Relaxed structures from a DFT study of Mg on Si's site next to interstitial H in SiC (P63mc); 4H polytype

They can include metastable forms, forms that only their symmetry keeps from distorting, and reference structures, such as a clean host or a free molecule. Many lattices were held, and may come from another functional. Learned potentials proposed many of the starting structures, and made any amorphous part.

A supercell with the defect (48 C, 1 H, 1 Mg and 47 Si atoms, charge -1), relaxed in r2SCAN:
97
Lattice="9.2337 5.3311 0 -9.2337 5.3311 0 0 5.3311 10.0772" pbc="T T T"
Si 3.071 5.326 -0.001
H 0.508 10.958 1.123
C -1.536 2.667 1.892
C 1.54 2.67 1.895
C -6.152 5.329 1.891
C -3.075 5.332 1.894
C 0.002 5.33 1.89
C 3.082 5.329 1.895
C 6.159 5.335 1.871
C -4.614 7.996 1.883
C -1.534 7.994 1.876
C 1.543 7.997 1.894
C 4.618 7.996 1.885
C 0.052 10.691 2.071
Si -4.613 4.442 2.514
Si -1.536 4.445 2.522
Si 1.542 4.446 2.524
Si 4.624 4.44 2.511
Si -6.152 7.106 2.517
Si -3.074 7.111 2.512
Si 0.005 7.106 2.519
Si 3.082 7.105 2.517
Si 6.158 7.108 2.51
Si -1.538 9.774 2.486
Si 0.004 1.825 2.586
Si 1.585 9.751 2.584
C -1.535 4.445 4.42
C 1.541 4.446 4.422
C -6.149 7.104 4.412
C -3.073 7.111 4.407
C 0.005 7.106 4.419
C 3.082 7.105 4.413
C 6.155 7.107 4.404
C -4.609 9.769 4.404
C -1.528 9.784 4.389
C 4.619 9.769 4.407
C 1.56 9.764 4.453
C 0.003 12.462 4.455
Si -3.082 5.331 5.029
Si 3.088 5.328 5.035
Si -7.68 8.001 5.048
Si -4.611 7.996 5.038
Si -1.534 8.009 5.024
Si 4.618 7.995 5.038
Si 7.684 8.001 5.046
Si -3.073 10.663 5.029
Si 0.007 10.668 5.045
Si 0.001 5.331 5.071
Si 1.546 7.991 5.052
Si 3.09 10.661 5.052
C -4.615 7.995 6.926
C -1.542 8.019 6.897
C 1.54 8.003 6.92
C 4.612 7.994 6.925
C -6.144 10.655 6.91
C -3.08 10.66 6.914
C -0.001 10.664 6.929
C 3.079 10.661 6.93
C 6.134 10.656 6.9
C -1.562 13.315 6.911
C 1.558 13.317 6.913
C -0.008 5.326 6.975
Si -1.601 6.256 7.545
Si 1.578 6.24 7.57
Si -6.156 8.887 7.559
Si -3.081 8.892 7.561
Si -0.002 8.883 7.557
Si 3.077 8.888 7.567
Si 6.152 8.887 7.554
Si -4.615 11.549 7.561
Si -1.548 11.543 7.562
Si 1.542 11.546 7.568
Si 4.608 11.551 7.565
Si -0.003 14.148 7.551
C -1.761 6.346 9.362
C 1.693 6.31 9.399
C 6.157 8.888 9.446
C -0.005 13.967 9.367
C -6.165 8.888 9.451
C -3.103 8.914 9.456
C -0.004 8.879 9.45
C 3.092 8.906 9.459
C -1.562 11.51 9.454
C 1.548 11.516 9.461
C -4.594 11.554 9.456
C 4.57 11.554 9.455
Mg -0.077 5.29 9.612
Si 6.129 10.687 10.045
Si -1.533 13.293 10.047
Si -4.626 7.998 10.065
Si -1.567 8 10.057
Si 1.555 7.993 10.059
Si 4.62 7.998 10.063
Si -6.152 10.678 10.058
Si -3.086 10.66 10.075
Si -0.004 10.653 10.067
Si 1.526 13.304 10.059

A supercell with the defect (48 C, 1 H, 1 Mg and 47 Si atoms, charge -1), relaxed in HSE06:
97
Lattice="9.2337 5.3311 0 -9.2337 5.3311 0 0 5.3311 10.0772" pbc="T T T"
Si 3.07 5.325 -0.001
H -8.711 5.631 1.131
C -1.535 2.667 1.892
C 1.541 2.67 1.896
C -6.152 5.329 1.891
C -3.075 5.332 1.894
C 0.002 5.33 1.889
C 3.082 5.329 1.895
C 6.159 5.335 1.871
C -4.614 7.996 1.883
C -1.533 7.995 1.876
C 1.543 7.997 1.894
C 4.618 7.996 1.885
C 0.055 10.692 2.075
Si -4.613 4.442 2.514
Si -1.536 4.445 2.521
Si 1.542 4.446 2.523
Si 4.624 4.44 2.511
Si -6.152 7.106 2.517
Si -3.074 7.111 2.512
Si 0.005 7.106 2.519
Si 3.082 7.105 2.517
Si 6.158 7.108 2.51
Si -1.537 9.775 2.485
Si 0.004 1.827 2.588
Si 1.586 9.75 2.588
C -1.535 4.445 4.419
C 1.542 4.446 4.422
C -6.149 7.104 4.412
C -3.073 7.111 4.406
C 0.005 7.106 4.419
C 3.083 7.105 4.413
C 6.155 7.107 4.404
C -4.608 9.769 4.404
C -1.528 9.784 4.388
C 4.619 9.769 4.407
C 1.561 9.763 4.456
C 0.003 12.463 4.457
Si -3.082 5.331 5.027
Si 3.088 5.328 5.034
Si -7.679 8.002 5.047
Si -4.611 7.996 5.038
Si -1.534 8.01 5.023
Si 4.618 7.995 5.038
Si 7.683 8.001 5.045
Si -3.073 10.663 5.029
Si 0.008 10.668 5.044
Si 0.001 5.331 5.069
Si 1.546 7.99 5.052
Si 3.091 10.661 5.053
C -4.615 7.995 6.926
C -1.541 8.02 6.896
C 1.539 8.002 6.921
C 4.612 7.994 6.925
C -6.144 10.655 6.91
C -3.08 10.66 6.915
C -0.002 10.664 6.93
C 3.079 10.661 6.931
C 6.134 10.656 6.899
C -1.562 13.315 6.911
C 1.559 13.317 6.913
C -0.008 5.326 6.971
Si -1.601 6.256 7.541
Si -0.003 14.149 7.549
Si 1.576 6.239 7.569
Si -6.156 8.887 7.559
Si -3.081 8.892 7.561
Si -0.002 8.883 7.557
Si 3.077 8.887 7.567
Si 6.151 8.887 7.554
Si -4.615 11.549 7.561
Si -1.548 11.544 7.562
Si 1.541 11.547 7.568
Si 4.609 11.551 7.565
C -1.765 6.348 9.358
C 1.692 6.309 9.398
C 6.156 8.888 9.446
C -0.005 13.964 9.365
C -6.165 8.887 9.452
C -3.104 8.915 9.456
C -0.004 8.879 9.45
C 3.092 8.906 9.459
C -1.563 11.509 9.454
C 1.548 11.516 9.462
C -4.595 11.554 9.456
C 4.568 11.554 9.455
Mg -0.083 5.288 9.622
Si 6.127 10.687 10.044
Si -1.534 13.291 10.046
Si -4.626 7.998 10.064
Si -1.568 8.002 10.056
Si 1.555 7.994 10.059
Si 4.62 7.998 10.063
Si -6.152 10.678 10.057
Si -3.087 10.66 10.075
Si -0.005 10.653 10.066
Si 1.527 13.303 10.059

A supercell with the defect (48 C, 1 H, 1 Mg and 47 Si atoms, charge -1), relaxed in PBEsol:
97
Lattice="9.2337 5.3311 0 -9.2337 5.3311 0 0 5.3311 10.0772" pbc="T T T"
Si 3.068 5.323 0
H -8.622 5.682 1.131
C -1.536 2.668 1.891
C 1.54 2.671 1.896
C -6.151 5.328 1.891
C -3.075 5.333 1.894
C 0.002 5.33 1.889
C 3.083 5.329 1.896
C 6.16 5.335 1.868
C -4.615 7.995 1.883
C -1.532 7.995 1.873
C 1.544 7.995 1.893
C 4.618 7.996 1.884
C 0.065 10.697 2.048
Si -4.612 4.441 2.515
Si -1.536 4.446 2.521
Si 1.543 4.447 2.524
Si 4.626 4.44 2.511
Si -6.152 7.106 2.518
Si -3.073 7.113 2.512
Si 0.005 7.106 2.518
Si 3.083 7.104 2.518
Si 6.158 7.108 2.509
Si -1.529 9.779 2.472
Si 0.003 1.829 2.587
Si 1.588 9.747 2.587
C -1.535 4.445 4.418
C 1.541 4.446 4.421
C -6.149 7.103 4.411
C -3.073 7.112 4.406
C 0.005 7.105 4.417
C 3.082 7.104 4.413
C 6.154 7.107 4.403
C -4.609 9.769 4.404
C -1.525 9.786 4.378
C 4.619 9.769 4.406
C 1.56 9.762 4.456
C 0.002 12.463 4.456
Si -3.082 5.331 5.027
Si 3.087 5.328 5.036
Si -7.679 8.002 5.047
Si -4.611 7.996 5.038
Si -1.533 8.012 5.019
Si 4.617 7.995 5.038
Si 7.682 8.001 5.045
Si -3.071 10.663 5.026
Si 0.008 10.668 5.042
Si 0 5.331 5.068
Si 1.545 7.988 5.054
Si 3.091 10.661 5.053
C -4.615 7.994 6.927
C -1.541 8.02 6.894
C 1.537 7.999 6.924
C 4.611 7.994 6.925
C -6.148 10.655 6.913
C -3.081 10.659 6.913
C -0.003 10.664 6.928
C 3.078 10.661 6.932
C 6.134 10.655 6.899
C -1.563 13.316 6.911
C 1.558 13.318 6.914
C -0.01 5.325 6.969
Si -1.597 6.254 7.54
Si -0.004 14.154 7.548
Si 1.567 6.233 7.575
Si -6.157 8.886 7.56
Si -3.081 8.89 7.561
Si -0.003 8.884 7.557
Si 3.075 8.886 7.567
Si 6.15 8.887 7.554
Si -4.617 11.549 7.561
Si -1.549 11.544 7.561
Si 1.54 11.548 7.569
Si 4.608 11.551 7.565
C -1.769 6.35 9.357
C 1.676 6.3 9.411
C 6.154 8.887 9.446
C -0.006 13.961 9.365
C -6.165 8.886 9.453
C -3.105 8.914 9.456
C -0.005 8.88 9.45
C 3.09 8.903 9.459
C -1.566 11.507 9.453
C 1.546 11.516 9.462
C -4.599 11.554 9.456
C 4.565 11.552 9.454
Mg -0.103 5.277 9.674
Si 6.122 10.685 10.044
Si -1.538 13.288 10.046
Si -4.625 7.996 10.064
Si -1.567 8.004 10.057
Si 1.551 7.995 10.061
Si 4.618 7.997 10.063
Si -6.153 10.675 10.06
Si -3.09 10.659 10.076
Si -0.006 10.654 10.066
Si 1.529 13.302 10.06

A supercell with the defect (48 C, 1 H, 1 Mg and 47 Si atoms, charge -1), relaxed in RPBE:
97
Lattice="9.2337 5.3311 0 -9.2337 5.3311 0 0 5.3311 10.0772" pbc="T T T"
Si 3.069 5.324 0
H -8.658 5.662 1.13
C -1.536 2.668 1.891
C 1.54 2.671 1.895
C -6.151 5.328 1.891
C -3.075 5.332 1.894
C 0.002 5.33 1.889
C 3.083 5.329 1.896
C 6.16 5.335 1.869
C -4.614 7.995 1.882
C -1.533 7.995 1.874
C 1.544 7.996 1.893
C 4.618 7.996 1.884
C 0.061 10.695 2.055
Si -4.613 4.441 2.515
Si -1.536 4.446 2.521
Si 1.542 4.446 2.524
Si 4.625 4.44 2.511
Si -6.152 7.106 2.517
Si -3.074 7.112 2.512
Si 0.005 7.106 2.519
Si 3.082 7.104 2.518
Si 6.158 7.108 2.509
Si -1.532 9.777 2.475
Si 0.004 1.829 2.587
Si 1.588 9.748 2.587
C -1.535 4.446 4.418
C 1.541 4.446 4.421
C -6.149 7.103 4.411
C -3.073 7.112 4.406
C 0.005 7.105 4.417
C 3.083 7.105 4.413
C 6.154 7.107 4.403
C -4.608 9.769 4.404
C -1.526 9.786 4.38
C 4.619 9.769 4.406
C 1.56 9.763 4.456
C 0.003 12.463 4.456
Si -3.082 5.332 5.026
Si 3.087 5.328 5.035
Si -7.679 8.002 5.047
Si -4.611 7.996 5.038
Si -1.533 8.011 5.02
Si 4.618 7.995 5.038
Si 7.682 8.002 5.045
Si -3.071 10.663 5.027
Si 0.008 10.668 5.043
Si 0 5.331 5.07
Si 1.545 7.989 5.053
Si 3.091 10.662 5.053
C -4.615 7.995 6.926
C -1.54 8.02 6.894
C 1.538 8 6.923
C 4.611 7.994 6.925
C -6.147 10.655 6.912
C -3.081 10.66 6.913
C -0.002 10.664 6.929
C 3.078 10.661 6.931
C 6.134 10.655 6.899
C -1.563 13.316 6.911
C 1.559 13.318 6.913
C -0.009 5.326 6.971
Si -1.598 6.255 7.541
Si -0.004 14.152 7.549
Si 1.57 6.235 7.573
Si -6.156 8.887 7.56
Si -3.08 8.891 7.561
Si -0.003 8.884 7.557
Si 3.075 8.886 7.567
Si 6.151 8.888 7.554
Si -4.617 11.549 7.561
Si -1.549 11.544 7.562
Si 1.54 11.548 7.569
Si 4.609 11.551 7.565
C -1.768 6.35 9.359
C 1.68 6.302 9.407
C 6.156 8.888 9.446
C -0.005 13.962 9.366
C -6.165 8.887 9.452
C -3.105 8.914 9.456
C -0.005 8.879 9.45
C 3.09 8.904 9.459
C -1.565 11.507 9.453
C 1.546 11.516 9.462
C -4.597 11.554 9.456
C 4.566 11.553 9.455
Mg -0.098 5.281 9.656
Si 6.124 10.685 10.044
Si -1.537 13.289 10.046
Si -4.625 7.997 10.064
Si -1.567 8.004 10.057
Si 1.552 7.994 10.06
Si 4.619 7.997 10.063
Si -6.153 10.676 10.059
Si -3.089 10.659 10.076
Si -0.006 10.654 10.066
Si 1.529 13.302 10.06
